Relaxed surfaces of Pd5Zn2P (Pbam)

Miller indices refer to the conventional cell with roughly a = 5.6 Å, b = 10.4 Å, c = 4.0 Å. A slab's termination, or an adsorbate's site, needn't be the most stable one. Unless it was free, the lattice is the bulk crystal's, which may come from another functional.

A (201) slab (8 P, 40 Pd and 16 Zn atoms), relaxed in r2SCAN with the first 32 atoms held:
64
Lattice="9.7139 0 0 0 10.2394 0 0 0 22.3646" pbc="T T F"
Zn 0.402 6.696 9.433
Zn 5.259 8.663 9.433
Pd 2.897 7.38 9.528
Pd 7.754 7.979 9.528
Pd 5.451 6.074 9.704
Pd 0.594 9.285 9.704
Pd 3.258 0 10.036
P 8.115 0 10.036
P 3.258 5.12 10.036
Pd 8.115 5.12 10.036
Pd 5.922 0.954 10.367
Pd 1.065 4.165 10.367
Pd 8.476 2.26 10.544
Pd 3.619 2.859 10.544
Zn 1.258 1.577 10.638
Zn 6.115 3.543 10.638
Zn 6.888 6.696 11.726
Zn 2.031 8.663 11.726
Pd 9.383 7.38 11.821
Pd 4.527 7.979 11.821
Pd 2.223 6.074 11.997
Pd 7.08 9.285 11.997
Pd 0.03 0 12.329
P 4.887 0 12.329
P 0.03 5.12 12.329
Pd 4.887 5.12 12.329
Pd 2.694 0.954 12.66
Pd 7.551 4.165 12.66
Pd 5.248 2.26 12.837
Pd 0.391 2.859 12.837
Zn 7.744 1.577 12.931
Zn 2.887 3.543 12.931
Zn 3.619 6.831 7.037
Zn 8.476 8.528 7.037
Pd 6.13 7.35 7.318
Pd 1.273 8.009 7.318
Pd 8.744 6.01 7.453
Pd 3.887 9.349 7.453
P 1.772 0.01 7.845
P 6.629 5.109 7.845
Pd 1.858 5.196 7.961
Pd 6.715 10.163 7.961
Pd 9.268 0.99 8.115
Pd 4.411 4.13 8.115
Zn 4.628 1.554 8.159
Zn 9.485 3.566 8.159
Pd 2.072 2.266 8.27
Pd 6.929 2.853 8.27
Pd 6.074 7.386 14.095
Pd 1.217 7.973 14.095
Pd 8.591 6.11 14.249
Zn 3.517 6.673 14.206
Zn 8.374 8.686 14.206
Pd 3.735 9.25 14.249
Pd 6.288 0.076 14.404
Pd 1.431 5.044 14.404
P 6.374 5.13 14.519
P 1.517 10.229 14.519
Pd 9.115 0.891 14.912
Pd 4.258 4.229 14.912
Pd 2.015 2.23 15.047
Pd 6.872 2.89 15.047
Zn 4.526 1.712 15.327
Zn 9.383 3.408 15.327

A (201) slab with H added as an adsorbate (1 H, 8 P, 40 Pd and 16 Zn atoms), relaxed in r2SCAN with the first 32 atoms held:
65
Lattice="9.7139 0 0 0 10.2394 0 0 0 22.3646" pbc="T T F"
Zn 3.619 6.831 5.787
Zn 8.476 8.528 5.787
Pd 6.13 7.35 6.068
Pd 1.273 8.009 6.068
Pd 8.744 6.01 6.203
Pd 3.887 9.349 6.203
P 1.772 0.01 6.595
P 6.629 5.109 6.595
Pd 1.858 5.196 6.711
Pd 6.715 10.163 6.711
Pd 9.268 0.99 6.865
Zn 4.628 1.554 6.909
Zn 9.485 3.566 6.909
Pd 4.411 4.13 6.865
Pd 2.072 2.266 7.02
Pd 6.929 2.853 7.02
Zn 0.402 6.696 8.183
Zn 5.259 8.663 8.183
Pd 2.897 7.38 8.278
Pd 7.754 7.979 8.278
Pd 5.451 6.074 8.454
Pd 0.594 9.285 8.454
Pd 3.258 0 8.786
P 8.115 0 8.786
P 3.258 5.12 8.786
Pd 8.115 5.12 8.786
Pd 5.922 0.954 9.117
Pd 1.065 4.165 9.117
Pd 8.476 2.26 9.294
Pd 3.619 2.859 9.294
Zn 1.258 1.577 9.388
Zn 6.115 3.543 9.388
Zn 6.939 6.687 10.478
Zn 2.081 8.669 10.484
Pd 9.434 7.331 10.614
Pd 4.577 8.029 10.611
Pd 2.327 6.109 10.717
Pd 7.181 9.258 10.733
Pd 4.974 5.179 11.143
P 0.138 5.115 11.214
Pd 0.121 10.179 11.175
P 5.009 10.232 11.239
Pd 2.781 0.958 11.358
Pd 7.627 4.146 11.377
Pd 5.288 2.306 11.535
Pd 0.423 2.803 11.542
Zn 7.812 1.573 11.651
Zn 2.956 3.528 11.677
Pd 6.15 7.382 12.862
Pd 1.294 7.941 12.875
Zn 3.596 6.699 12.977
Zn 8.449 8.633 12.963
Pd 8.646 6.041 13.081
Pd 3.777 9.306 13.069
Pd 6.408 0.092 13.202
Pd 1.543 5.041 13.154
P 1.527 10.226 13.227
P 6.415 5.099 13.252
Pd 9.12 0.906 13.721
Pd 4.31 4.203 13.677
Pd 2.043 2.205 13.773
Pd 6.95 2.86 13.823
Zn 4.534 1.698 14.017
Zn 9.467 3.444 14.057
H 7.422 1.157 14.434

A (201) slab with H added as an adsorbate (1 H, 8 P, 40 Pd and 16 Zn atoms), relaxed in r2SCAN with the first 32 atoms held:
65
Lattice="9.7139 0 0 0 10.2394 0 0 0 22.3646" pbc="T T F"
Zn 3.619 6.831 5.787
Zn 8.476 8.528 5.787
Pd 6.13 7.35 6.068
Pd 1.273 8.009 6.068
Pd 8.744 6.01 6.203
Pd 3.887 9.349 6.203
P 1.772 0.01 6.595
P 6.629 5.109 6.595
Pd 1.858 5.196 6.711
Pd 6.715 10.163 6.711
Pd 9.268 0.99 6.865
Zn 4.628 1.554 6.909
Zn 9.485 3.566 6.909
Pd 4.411 4.13 6.865
Pd 2.072 2.266 7.02
Pd 6.929 2.853 7.02
Zn 0.402 6.696 8.183
Zn 5.259 8.663 8.183
Pd 2.897 7.38 8.278
Pd 7.754 7.979 8.278
Pd 5.451 6.074 8.454
Pd 0.594 9.285 8.454
Pd 3.258 0 8.786
P 8.115 0 8.786
P 3.258 5.12 8.786
Pd 8.115 5.12 8.786
Pd 5.922 0.954 9.117
Pd 1.065 4.165 9.117
Pd 8.476 2.26 9.294
Pd 3.619 2.859 9.294
Zn 1.258 1.577 9.388
Zn 6.115 3.543 9.388
Zn 6.934 6.699 10.476
Zn 2.076 8.656 10.512
Pd 9.436 7.33 10.618
Pd 4.573 8.027 10.604
Pd 2.321 6.101 10.716
Pd 7.189 9.254 10.724
Pd 4.964 5.19 11.147
P 4.994 0.013 11.192
P 0.113 5.098 11.165
Pd 0.132 10.16 11.167
Pd 2.788 0.974 11.347
Pd 7.64 4.192 11.367
Pd 5.29 2.328 11.553
Pd 0.433 2.81 11.556
Zn 7.817 1.594 11.684
Zn 2.948 3.547 11.681
Pd 6.124 7.407 12.865
Zn 3.554 6.706 12.989
Pd 1.213 7.95 13.015
Zn 8.398 8.66 13.004
Pd 3.748 9.278 13.033
Pd 6.352 0.093 13.148
P 1.542 0.002 13.19
Pd 1.499 5.033 13.188
P 6.399 5.136 13.215
Pd 8.633 6.043 13.164
Pd 9.146 0.894 13.687
Pd 4.292 4.236 13.676
Pd 2.088 2.205 13.771
Pd 6.94 2.919 13.775
H 0.558 6.463 13.899
Zn 4.605 1.734 14.076
Zn 9.459 3.397 14.106

A (201) slab with O added as an adsorbate (1 O, 8 P, 40 Pd and 16 Zn atoms), relaxed in r2SCAN with the first 32 atoms held:
65
Lattice="9.7139 0 0 0 10.2394 0 0 0 22.3646" pbc="T T F"
Zn 3.619 6.831 5.787
Zn 8.476 8.528 5.787
Pd 6.13 7.35 6.068
Pd 1.273 8.009 6.068
Pd 8.744 6.01 6.203
Pd 3.887 9.349 6.203
P 1.772 0.01 6.595
P 6.629 5.109 6.595
Pd 1.858 5.196 6.711
Pd 6.715 10.163 6.711
Pd 9.268 0.99 6.865
Zn 4.628 1.554 6.909
Zn 9.485 3.566 6.909
Pd 4.411 4.13 6.865
Pd 2.072 2.266 7.02
Pd 6.929 2.853 7.02
Zn 0.402 6.696 8.183
Zn 5.259 8.663 8.183
Pd 2.897 7.38 8.278
Pd 7.754 7.979 8.278
Pd 5.451 6.074 8.454
Pd 0.594 9.285 8.454
Pd 3.258 0 8.786
P 8.115 0 8.786
P 3.258 5.12 8.786
Pd 8.115 5.12 8.786
Pd 5.922 0.954 9.117
Pd 1.065 4.165 9.117
Pd 8.476 2.26 9.294
Pd 3.619 2.859 9.294
Zn 1.258 1.577 9.388
Zn 6.115 3.543 9.388
Zn 6.86 6.619 10.539
Zn 2.038 8.697 10.488
Pd 9.335 7.332 10.628
Pd 4.536 8 10.62
Pd 2.189 6.165 10.679
Pd 7.108 9.206 10.704
Pd 4.746 5.147 10.929
Pd 0.032 10.186 11.108
P 4.926 0.004 11.162
P 0.041 5.096 11.161
Pd 7.581 4.185 11.346
Pd 2.727 0.956 11.356
Zn 7.754 1.609 11.648
Pd 5.252 2.336 11.553
Pd 0.387 2.803 11.56
Zn 2.918 3.517 11.717
Pd 1.193 7.981 12.843
Zn 3.5 6.728 12.902
Pd 6.052 7.241 12.895
Zn 8.325 8.639 12.957
Pd 3.721 9.295 13.04
Pd 6.314 0.126 13.118
Pd 1.476 5.059 13.106
Pd 8.58 6.035 13.115
P 1.491 0.004 13.21
Pd 9.103 0.911 13.648
Pd 4.458 4.426 13.581
Pd 6.955 3.034 13.746
Pd 2.064 2.202 13.777
Zn 4.587 1.853 14.008
Zn 9.468 3.423 14.071
P 6.564 5.332 14.149
O 6.538 5.486 15.635

A (201) slab with O added as an adsorbate (1 O, 8 P, 40 Pd and 16 Zn atoms), relaxed in r2SCAN with the first 32 atoms held:
65
Lattice="9.7139 0 0 0 10.2394 0 0 0 22.3646" pbc="T T F"
Zn 3.619 6.831 5.787
Zn 8.476 8.528 5.787
Pd 6.13 7.35 6.068
Pd 1.273 8.009 6.068
Pd 8.744 6.01 6.203
Pd 3.887 9.349 6.203
P 1.772 0.01 6.595
P 6.629 5.109 6.595
Pd 1.858 5.196 6.711
Pd 6.715 10.163 6.711
Pd 9.268 0.99 6.865
Zn 4.628 1.554 6.909
Zn 9.485 3.566 6.909
Pd 4.411 4.13 6.865
Pd 2.072 2.266 7.02
Pd 6.929 2.853 7.02
Zn 0.402 6.696 8.183
Zn 5.259 8.663 8.183
Pd 2.897 7.38 8.278
Pd 7.754 7.979 8.278
Pd 5.451 6.074 8.454
Pd 0.594 9.285 8.454
Pd 3.258 0 8.786
P 8.115 0 8.786
P 3.258 5.12 8.786
Pd 8.115 5.12 8.786
Pd 5.922 0.954 9.117
Pd 1.065 4.165 9.117
Pd 8.476 2.26 9.294
Pd 3.619 2.859 9.294
Zn 1.258 1.577 9.388
Zn 6.115 3.543 9.388
Zn 6.896 6.649 10.494
Pd 4.506 7.949 10.532
Zn 2.001 8.733 10.541
Pd 9.381 7.399 10.624
Pd 2.228 6.169 10.675
Pd 7.018 9.19 10.693
Pd 9.551 10.235 10.892
P 4.83 0.012 11.074
P 0.003 5.144 11.093
Pd 4.86 5.142 11.086
Pd 7.539 4.154 11.378
Pd 2.59 0.899 11.495
Pd 0.343 2.82 11.523
Pd 5.153 2.269 11.589
Zn 2.845 3.537 11.626
Zn 7.739 1.607 11.747
Pd 6.042 7.367 12.827
Pd 1.18 8.153 12.927
Zn 8.335 8.684 12.935
Pd 3.81 9.108 12.894
Pd 8.524 6.1 13.017
Zn 3.451 6.618 12.958
Pd 6.28 0.077 13.096
Pd 1.368 5.1 13.066
P 6.302 5.104 13.224
Pd 9.397 0.731 13.562
P 1.906 0.039 13.682
Pd 4.189 4.203 13.655
Pd 1.905 2.484 13.777
Pd 6.76 2.88 13.781
Zn 9.231 3.399 13.918
Zn 4.458 1.634 14.184
O 2.85 0.486 14.881

A (201) slab (8 P, 40 Pd and 16 Zn atoms), relaxed in r2SCAN with the first 32 atoms held:
64
Lattice="9.7139 0 0 0 10.2394 0 0 0 22.3646" pbc="T T F"
Zn 3.619 6.831 5.787
Zn 8.476 8.528 5.787
Pd 6.13 7.35 6.068
Pd 1.273 8.009 6.068
Pd 8.744 6.01 6.203
Pd 3.887 9.349 6.203
P 1.772 0.01 6.595
P 6.629 5.109 6.595
Pd 1.858 5.196 6.711
Pd 6.715 10.163 6.711
Pd 9.268 0.99 6.865
Zn 4.628 1.554 6.909
Zn 9.485 3.566 6.909
Pd 4.411 4.13 6.865
Pd 2.072 2.266 7.02
Pd 6.929 2.853 7.02
Zn 0.402 6.696 8.183
Zn 5.259 8.663 8.183
Pd 2.897 7.38 8.278
Pd 7.754 7.979 8.278
Pd 5.451 6.074 8.454
Pd 0.594 9.285 8.454
Pd 3.258 0 8.786
P 8.115 0 8.786
P 3.258 5.12 8.786
Pd 8.115 5.12 8.786
Pd 5.922 0.954 9.117
Pd 1.065 4.165 9.117
Pd 8.476 2.26 9.294
Pd 3.619 2.859 9.294
Zn 1.258 1.577 9.388
Zn 6.115 3.543 9.388
Zn 6.941 6.69 10.482
Zn 2.084 8.669 10.482
Pd 9.435 7.334 10.609
Pd 4.579 8.025 10.609
Pd 2.326 6.109 10.72
Pd 7.183 9.25 10.719
P 4.989 0.008 11.208
P 0.134 5.113 11.21
Pd 4.978 5.188 11.151
Pd 0.12 10.171 11.151
Pd 2.777 0.961 11.358
Pd 7.635 4.158 11.357
Pd 5.28 2.321 11.549
Pd 0.424 2.799 11.55
Zn 7.806 1.581 11.671
Zn 2.949 3.539 11.671
Pd 6.135 7.416 12.867
Pd 1.278 7.946 12.868
Zn 3.577 6.696 12.985
Zn 8.434 8.663 12.983
Pd 8.625 6.072 13.055
Pd 3.768 9.286 13.055
Pd 6.371 0.088 13.155
Pd 1.514 5.032 13.156
P 6.4 5.137 13.22
P 1.544 10.225 13.223
Pd 9.151 0.899 13.675
Pd 4.293 4.222 13.675
Pd 2.079 2.209 13.77
Pd 6.935 2.914 13.769
Zn 4.597 1.717 14.073
Zn 9.453 3.404 14.074

A (201) slab (10 P, 50 Pd and 20 Zn atoms), relaxed in r2SCAN with the first 24 atoms held:
80
Lattice="9.7139 0 0 0 10.2394 0 0 0 24.6577" pbc="T T F"
Pd 8.476 2.26 10.544
Pd 3.619 2.859 10.544
Zn 1.258 1.577 10.638
Zn 6.115 3.543 10.638
Zn 6.888 6.696 11.726
Zn 2.031 8.663 11.726
Pd 9.383 7.38 11.821
Pd 4.527 7.979 11.821
Pd 2.223 6.074 11.997
Pd 7.08 9.285 11.997
Pd 0.03 0 12.329
P 4.887 0 12.329
P 0.03 5.12 12.329
Pd 4.887 5.12 12.329
Pd 2.694 0.954 12.66
Pd 7.551 4.165 12.66
Pd 5.248 2.26 12.837
Pd 0.391 2.859 12.837
Zn 7.744 1.577 12.931
Zn 2.887 3.543 12.931
Zn 3.66 6.696 14.019
Zn 8.517 8.663 14.019
Pd 6.156 7.38 14.114
Pd 1.299 7.979 14.114
Zn 3.599 6.84 7.048
Zn 8.456 8.519 7.048
Pd 6.12 7.323 7.353
Pd 1.263 8.037 7.353
Pd 8.753 6.023 7.471
Pd 3.896 9.336 7.471
P 1.794 0.02 7.91
P 6.651 5.1 7.91
Pd 1.823 5.203 7.95
Pd 6.68 10.156 7.95
Pd 9.284 0.977 8.092
Zn 4.613 1.563 8.147
Zn 9.47 3.557 8.147
Pd 4.427 4.142 8.092
Pd 2.065 2.302 8.255
Pd 6.921 2.818 8.255
Zn 0.394 6.703 9.45
Zn 5.251 8.656 9.45
Pd 2.904 7.418 9.567
Pd 7.761 7.941 9.567
Pd 5.402 6.081 9.762
Pd 0.545 9.278 9.762
P 8.054 0.021 9.899
P 3.197 5.099 9.899
Pd 3.214 0.043 10.005
Pd 8.071 5.077 10.005
Pd 5.867 0.987 10.391
Pd 1.011 4.133 10.391
Pd 8.764 6.107 14.267
Pd 3.907 9.252 14.267
Pd 1.703 5.162 14.653
Pd 6.56 10.197 14.653
P 6.577 5.141 14.758
P 1.72 10.218 14.758
Pd 9.23 0.961 14.896
Pd 4.373 4.159 14.896
Pd 2.014 2.299 15.09
Pd 6.871 2.821 15.09
Zn 4.524 1.584 15.207
Zn 9.381 3.536 15.207
Pd 2.853 7.421 16.403
Pd 7.71 7.938 16.403
Zn 0.305 6.682 16.511
Zn 5.162 8.677 16.511
Pd 5.348 6.097 16.566
Pd 0.491 9.262 16.566
Pd 3.095 0.083 16.708
Pd 7.952 5.036 16.708
P 3.124 5.139 16.748
P 7.981 10.22 16.748
Pd 5.879 0.903 17.187
Pd 1.022 4.217 17.187
Pd 8.512 2.203 17.304
Pd 3.655 2.917 17.304
Zn 1.319 1.72 17.61
Zn 6.176 3.4 17.61

A (041) slab (10 P, 50 Pd and 20 Zn atoms), relaxed in r2SCAN with the first 16 atoms held:
80
Lattice="5.6258 0 0 0 18.8596 0 0 0 23.4256" pbc="T T F"
Pd 1.813 4.415 11.439
Pd 1 13.845 11.439
Pd 3.436 6.786 11.461
Zn 2.146 9.145 11.464
Pd 5.003 16.216 11.461
Zn 0.667 18.575 11.464
Pd 0 2.234 11.713
P 2.813 2.234 11.713
P 0 11.664 11.713
Pd 2.813 11.664 11.713
Pd 3.813 0.053 11.986
Zn 4.959 4.753 11.962
Pd 0.623 7.112 11.964
Pd 4.626 9.483 11.986
Zn 3.48 14.182 11.962
Pd 2.19 16.542 11.964
Pd 0.934 1.769 7.243
Zn 0.659 6.401 7.23
Pd 1.879 11.199 7.243
Zn 2.154 15.83 7.23
Pd 5.003 4.114 7.355
P 2.476 8.921 7.358
Pd 3.436 13.544 7.355
P 0.337 18.35 7.358
Zn 3.487 2.033 7.49
Pd 0.125 8.957 7.473
Zn 4.952 11.463 7.49
Pd 2.688 18.386 7.473
Pd 3.783 6.905 7.646
Pd 4.656 16.335 7.646
Pd 2.188 4.41 7.726
Pd 0.624 13.839 7.726
Pd 4.982 0.632 9.216
Pd 3.456 10.062 9.216
Zn 0.69 3.1 9.352
Pd 1.803 7.665 9.354
Zn 2.123 12.53 9.352
Pd 1.01 17.095 9.354
P 3.037 5.579 9.508
P 5.402 15.009 9.508
Pd 5.447 5.601 9.625
Pd 2.992 15.03 9.625
Pd 2.163 1.011 9.835
Pd 3.793 3.282 9.814
Zn 4.946 8.12 9.796
Pd 0.65 10.441 9.835
Pd 4.646 12.711 9.814
Zn 3.493 17.55 9.796
Pd 1.833 1.187 13.612
Pd 3.463 3.457 13.591
Zn 2.133 5.778 13.63
Pd 0.98 10.617 13.612
Pd 4.976 12.887 13.591
Zn 0.68 15.208 13.63
Pd 2.634 8.298 13.8
Pd 0.179 17.727 13.8
P 0.224 8.319 13.918
P 2.589 17.749 13.918
Zn 4.936 1.369 14.074
Pd 4.616 6.233 14.071
Zn 3.502 10.798 14.074
Pd 3.823 15.663 14.071
Pd 0.644 3.836 14.21
Pd 2.169 13.266 14.21
Pd 3.437 0.059 15.7
Pd 5.001 9.489 15.7
Pd 0.97 6.993 15.78
Pd 1.843 16.423 15.78
Zn 2.139 2.436 15.935
Zn 0.674 11.865 15.935
Pd 2.938 4.942 15.953
Pd 5.501 14.371 15.953
Pd 0.623 0.354 16.07
P 5.289 4.978 16.068
Pd 2.19 9.784 16.07
P 3.15 14.407 16.068
Pd 4.692 2.699 16.183
Zn 3.472 7.498 16.196
Pd 3.747 12.129 16.183
Zn 4.967 16.927 16.196

A (121) slab (8 P, 40 Pd and 16 Zn atoms), relaxed in r2SCAN with the first 24 atoms held:
64
Lattice="6.8795 0 0 -2.3218 12.1154 0 0 0 25.2263" pbc="T T F"
Pd -0.322 3.961 10.873
Pd 1.791 6.07 11.102
P 4.601 2.596 11.245
Pd 4.257 7.54 11.221
Pd 0 8.654 11.245
Pd 2.622 9.768 11.269
Pd -1.791 11.238 11.388
Pd 2.644 1.232 11.617
Zn -0.594 6.251 12.095
Pd 4.091 4.698 12.15
Zn 1.707 3.723 12.412
Pd 0.021 1.731 12.613
P 2.3 7.789 12.613
Zn 2.894 11.854 12.814
Zn -1.685 9.326 13.131
Pd 0.509 10.879 13.076
Pd 4.279 2.23 13.61
Pd -0.488 4.339 13.838
P 2.322 0.866 13.981
Pd 1.978 5.809 13.958
Pd 4.601 6.923 13.981
Pd 0.343 8.037 14.005
Pd 2.81 9.507 14.124
Pd -1.957 11.616 14.353
Zn 2.86 3.355 7.447
P 0.202 11.129 7.485
Zn 5.324 0.796 7.703
Pd 0.526 2.444 7.82
Pd 1.816 5.524 8.272
Pd 3.992 7.763 8.401
P -0.227 4.506 8.463
Pd 2.253 10.443 8.453
Pd -1.891 11.605 8.476
Pd 2.849 0.994 8.566
Pd -0.487 9.247 8.609
Pd 4.897 3.008 8.85
Zn 1.62 7.945 9.188
Pd -0.559 6.527 9.461
Zn 3.991 5.495 9.58
P 4.287 9.665 9.61
Pd 2.449 3.446 10.018
Zn 0.633 1.486 10.106
Pd 5.092 0.497 10.335
Zn 0.566 11.066 10.349
Pd 1.852 2.989 14.873
Zn 4.083 4.515 14.972
Zn 6.309 1.93 15.117
Pd 4.481 0.033 15.223
Zn 0.664 10.055 15.516
P 0.308 5.885 15.648
Pd 5.132 9.045 15.805
Zn 2.993 7.633 16.103
Pd 1.989 0.593 16.331
Pd 4.081 2.534 16.62
Pd 5.098 6.269 16.571
Pd -0.355 3.885 16.664
Pd 2.282 5.157 16.683
Pd 0.61 7.823 16.845
P -2.018 11.068 16.859
Pd 2.769 10.087 17.013
Pd 6.369 1.024 17.446
Zn 1.675 2.766 17.571
Zn 4.002 0.19 17.826
Pd -0.055 10.375 17.855

A (221) slab (10 P, 50 Pd and 20 Zn atoms), relaxed in r2SCAN with the first 24 atoms held:
80
Lattice="9.7139 0 0 -3.2582 11.2196 0 0 0 24.4481" pbc="T T F"
Pd -0.33 4.131 10.592
Pd 4.527 4.677 10.837
Pd 5.922 8.206 10.824
Zn 2.031 5.34 11.03
Zn 1.258 8.663 11.326
Pd 7.08 5.797 11.531
Pd -1.238 9.325 11.519
Pd 3.619 9.872 11.764
Zn 6.115 10.457 12.13
Pd 1.065 11.136 12.137
Pd 1.659 0.923 12.224
P 6.516 0.923 12.224
Pd 0.03 6.533 12.224
P 4.887 6.533 12.224
Pd 8.709 1.93 12.312
Zn 3.66 2.608 12.319
Pd 6.156 3.193 12.685
Pd 1.299 3.74 12.929
Pd 2.694 7.268 12.917
Zn -1.197 4.403 13.122
Zn -1.97 7.725 13.418
Pd 3.852 4.86 13.624
Pd 5.248 8.388 13.611
Pd 0.391 8.935 13.856
Zn -1.873 10.621 7.246
Pd 8.559 0.086 7.483
Pd 3.843 7.817 7.481
Pd 3.655 0.841 7.793
P 3.029 3.043 7.848
Zn 6.213 1.181 7.908
Pd 1.014 1.84 7.953
Zn 0.355 4.47 8.057
Pd 6.674 8.394 8.14
Pd 5.237 3.604 8.195
Pd 8.186 2.769 8.29
P 1.811 8.26 8.353
Pd 2.819 5.221 8.475
Zn 5.294 6.139 8.634
Pd 7.745 5.558 8.735
Pd -0.359 9.206 8.715
Zn 4.579 9.563 9.133
Pd 2.109 10.33 9.338
Pd 0.523 6.665 9.414
Pd -2.801 10.8 9.678
P -1.674 7.567 9.865
Zn 2.944 0.18 10.061
Pd 7.633 0.733 10.075
P 0.12 1.855 10.182
Pd 2.315 2.876 10.164
Zn 6.843 3.629 10.21
Pd 3.261 7.463 10.169
Pd 5.06 1.786 10.297
Pd 7.973 0.06 14.151
Zn 2.932 9.436 14.238
Pd 6.513 5.603 14.279
Pd -2.254 10.19 14.284
P -0.059 11.21 14.266
Pd 5.4 1.113 14.373
Zn 0.375 1.665 14.387
P 1.735 5.499 14.583
Pd 2.861 2.265 14.77
Pd -0.462 6.401 15.034
Pd 7.666 2.735 15.11
Zn 5.196 3.503 15.315
Pd 0.42 3.86 15.733
Pd 2.03 7.508 15.713
Zn 4.481 6.926 15.814
Pd 6.955 7.845 15.973
P 7.964 4.805 16.096
Pd 1.589 10.296 16.158
Pd 3.101 4.672 16.308
Pd 4.538 9.461 16.253
Zn -0.294 8.595 16.391
Pd 2.305 0.006 16.495
Zn 6.82 0.665 16.54
P 6.746 10.022 16.6
Pd 9.378 1.005 16.655
Pd 4.474 1.76 16.965
Pd 5.931 5.248 16.967
Zn 1.934 2.445 17.202

A (211) slab (10 P, 50 Pd and 20 Zn atoms), relaxed in r2SCAN with the first 24 atoms held:
80
Lattice="9.7139 0 0 3.2278 10.4931 0 0 0 25.4686" pbc="T T F"
Zn 9.343 2.825 10.74
Zn 8.486 8.084 10.683
Pd 3.822 8.632 11.083
Pd 6.486 9.491 11.615
P 11.343 9.491 11.615
Pd 9.15 10.35 12.148
Zn 1.258 0.404 12.548
Zn 10.116 5.664 12.491
Pd 8.476 1.092 12.605
Pd 5.451 4.997 12.619
Pd 3.619 1.677 12.736
P 3.258 3.994 12.734
Pd 8.115 3.994 12.734
Pd 2.897 6.31 12.733
Pd 1.065 2.99 12.849
Pd 7.754 6.895 12.864
Zn 5.259 7.583 12.921
Zn 6.115 2.324 12.978
Pd 10.308 8.131 13.321
Pd 3.258 8.99 13.853
P 8.115 8.99 13.853
Pd 5.922 9.849 14.385
Zn 6.888 5.163 14.729
Zn 10.972 10.396 14.786
Pd 3.481 10.413 7.506
Pd 2.858 0.954 7.908
Zn 6.829 6.673 7.947
Zn 7.791 1.376 8.057
Zn 11.61 8.502 8.097
Pd 5.306 2.23 8.212
Pd 2.225 5.955 8.191
Pd 10.147 2.648 8.292
Pd 9.321 7.211 8.335
Zn 2.94 3.431 8.366
Pd 7.639 3.974 8.382
P 9.866 4.939 8.423
Pd 4.47 7.793 8.401
Pd 5.012 4.99 8.509
Pd 7.069 9.024 8.85
P 4.91 9.924 9.253
Pd 9.85 9.906 9.411
Pd 9.154 0.395 10.01
Zn 4.509 0.772 10.106
Zn 3.606 6.182 10.272
Pd 1.999 1.56 10.405
P 6.432 4.495 10.381
Pd 8.64 5.485 10.438
Pd 6.838 2.172 10.497
Pd 1.605 4.474 10.493
Pd 6.127 6.823 10.533
Pd 10.998 7.427 10.596
Pd 4.251 3.377 10.654
Pd 5.256 0.563 14.835
Pd 2.282 4.567 14.824
Pd 0.381 1.146 14.924
Pd 7.584 2.479 15.029
Pd 4.911 3.503 14.97
Pd 9.382 5.79 14.975
P 9.821 3.479 15.094
Pd 4.574 6.397 15.061
Zn 2.913 1.797 15.178
Zn 11.757 7.122 15.22
Pd 7.057 7.699 15.698
P 4.833 8.536 16.11
Pd 9.723 8.503 16.251
Pd 12.399 9.473 16.659
Pd 2.037 0.144 17.025
Pd 1.542 2.959 16.962
P 6.368 2.991 17.061
Pd 8.619 3.918 17.112
Zn 3.593 4.556 17.123
Pd 6.122 5.28 17.136
Pd 6.901 0.734 17.155
Zn 7.759 9.95 17.165
Pd 4.289 1.998 17.261
Pd 10.941 5.741 17.297
Zn 8.433 6.454 17.392
Zn 9.399 1.35 17.525
Pd 3.691 7.074 17.539
P 11.242 7.926 17.962

A (131) slab (10 P, 50 Pd and 20 Zn atoms), relaxed in r2SCAN with the first 28 atoms held:
80
Lattice="6.8795 0 0 -0.0429 14.114 0 0 0 25.5923" pbc="T T F"
Pd 2.81 7.707 10.772
Pd 1.957 12.553 11.205
P 0.021 4.086 11.305
P 0 11.143 11.305
Pd 4.923 9.732 11.405
Pd 4.113 0.464 11.838
Zn 2.915 5.494 12.111
Pd 6.579 1.883 12.24
Zn 0.615 8.035 12.29
Pd 5.11 7.028 12.358
Pd 2.322 2.972 12.479
Pd 2.3 10.029 12.479
Pd 6.37 13.029 12.6
Pd 4.944 4.06 12.719
Zn 3.985 12.022 12.669
Zn 1.728 0.449 12.847
Pd 0.531 5.479 13.121
Pd 6.558 10.325 13.554
P 4.622 1.857 13.654
P 4.601 8.914 13.654
Pd 2.644 7.504 13.754
Pd 1.791 12.35 14.187
Zn 0.637 3.265 14.46
Zn 5.216 5.806 14.639
Pd 4.257 13.769 14.589
Pd 2.831 4.799 14.707
Pd 0.043 0.743 14.828
Pd 0.021 7.8 14.828
Pd 1.725 4.934 7.253
Zn 0.655 9.955 7.429
Zn 5.181 12.605 7.671
Pd 4.122 6.3 7.842
Pd 0.043 7.427 7.834
Pd 2.828 11.606 7.836
Zn 6.202 4.856 7.938
Pd 0.211 0.349 7.995
Zn 1.673 2.475 7.979
Pd 4.003 3.444 8.061
Pd 2.714 8.694 8.065
Pd 5.129 10.035 8.396
Pd 4.138 0.611 8.762
P 2.014 6.591 8.757
P 2.108 13.5 8.872
Pd 0.31 11.891 9.046
Pd 6.387 2.73 9.416
Zn 5.134 7.764 9.653
Pd 2.003 4.191 9.967
Pd 0.475 9.252 10.011
Zn 2.899 10.296 9.979
Pd 4.818 5.111 10.223
Pd 4.654 12.245 10.206
Zn 6.198 0.222 10.315
Pd 1.797 1.191 10.292
Pd 0.353 6.356 10.439
Zn 4.008 2.634 10.463
Pd 2.645 1.786 15.048
Zn 1.694 9.805 15.002
Pd 4.111 10.784 14.967
Zn 6.318 12.316 15.243
Pd 5.134 3.191 15.467
Pd 4.357 8.077 15.918
Pd 0.41 5.329 16.019
P 2.615 13.548 16.248
P 2.606 6.466 16.287
Pd 6.375 9.983 16.651
Zn 5.317 0.992 16.955
Pd 0.569 2.633 17.047
Zn 2.942 3.479 17.014
Pd 1.913 11.439 17.003
Pd 1.822 8.443 17.088
Pd 4.653 5.541 17.18
Pd 4.65 12.546 17.222
Pd 0.505 13.781 17.292
Zn 6.378 7.435 17.387
Zn 3.911 10.016 17.507
Pd 2.906 1.062 17.801
P 6.708 11.73 18.079
P 6.626 4.603 18.205
Pd 1.941 5.45 18.256
Pd 4.974 3.025 18.357
